Relaxed surfaces of NaI (Fm-3m)

Miller indices refer to the conventional cell with roughly a = 6.4 Å. A slab's termination, or an adsorbate's site, needn't be the most stable one. Unless it was free, the lattice is the bulk crystal's, which may come from another functional.

A (100) slab (5 I and 5 Na atoms), relaxed in r2SCAN+rVV10:
10
Lattice="4.5235 0 0 0 4.5235 0 0 0 27.6144" pbc="T T F"
I 2.262 2.262 7.343
Na 0 0 7.516
I 0 0 10.63
Na 2.262 2.262 10.557
Na 0 0 13.807
I 2.262 2.262 13.807
I 0 0 16.984
Na 2.262 2.262 17.058
Na 0 0 20.098
I 2.262 2.262 20.272

A (110) slab (14 I and 14 Na atoms), relaxed in r2SCAN+rVV10:
28
Lattice="6.3972 0 0 0 9.047 0 0 0 30.6523" pbc="T T F"
I 3.199 0.006 7.397
Na 0 0.005 7.665
Na 3.199 2.106 9.729
I 0 2.299 9.678
I 0 6.744 9.66
Na 3.199 6.942 9.721
I 3.199 4.526 11.845
Na 0 4.533 11.91
Na 0 9.035 11.894
I 3.199 9.044 12.028
I 0 2.271 14.186
Na 3.199 2.298 14.203
Na 3.199 6.75 14.218
I 0 6.775 14.191
Na 0 0.036 16.434
Na 0 4.487 16.449
I 3.199 0.01 16.461
I 3.199 4.515 16.466
I 0 6.789 18.624
Na 3.199 2.253 18.743
I 0 2.26 18.807
Na 3.199 6.797 18.758
Na 0 4.679 20.924
Na 0 8.89 20.931
I 3.199 0.041 20.992
I 3.199 4.487 20.975
Na 3.199 6.78 22.987
I 0 6.78 23.256

A (210) slab (11 I and 11 Na atoms), relaxed in r2SCAN+rVV10:
22
Lattice="6.3972 0 0 -3.1986 7.1523 0 0 0 29.1246" pbc="T T F"
I 3.199 0.082 7.329
Na 0 0.155 7.599
I 0 2.921 8.835
Na 3.199 2.738 8.937
I 3.199 5.681 10.237
Na 0 5.774 10.153
I 3.199 1.406 11.745
Na 0 1.455 11.68
I 0 4.307 13.107
Na 3.199 4.284 13.161
I 0 0 14.562
Na 3.199 0 14.562
I 3.199 2.846 16.018
Na 0 2.868 15.963
I 0 5.746 17.379
Na 3.199 5.697 17.445
I 0 1.472 18.887
Na 3.199 1.378 18.972
Na 0 4.415 20.188
I 3.199 4.231 20.29
Na 3.199 6.998 21.525
I 0 7.07 21.795

A (311) slab (16 I and 16 Na atoms), relaxed in r2SCAN+rVV10:
32
Lattice="7.835 0 0 2.6117 8.6619 0 0 0 30.2507" pbc="T T F"
I 8.119 4.709 7.357
Na 1.47 2.19 8.505
Na 2.718 6.023 8.53
I 5.11 7.946 9.19
I 4.098 3.446 9.419
Na 6.637 5.156 10.038
Na 5.095 0.734 10.473
I 7.823 2.33 11.255
I 9.129 6.721 11.269
Na 2.642 3.922 12.23
Na 3.937 8.26 12.183
I 5.256 5.528 13.123
I 3.89 1.164 13.281
Na 6.551 2.775 14.112
Na 7.814 7.068 14.229
I 7.822 0.001 15.125
I 1.319 4.33 15.126
Na 3.939 5.925 16.022
Na 2.589 1.556 16.139
I 5.251 3.167 16.97
I 6.497 7.465 17.127
Na 6.499 0.409 18.02
Na 7.815 4.733 18.068
I 1.317 2.001 18.996
I 2.623 6.271 18.981
Na 4.046 3.597 19.777
Na 5.115 7.837 20.212
I 5.043 0.885 20.831
I 6.642 5.047 21.061
Na 7.67 2.141 21.746
Na 9.034 6.97 21.721
I 3.633 8.284 22.893
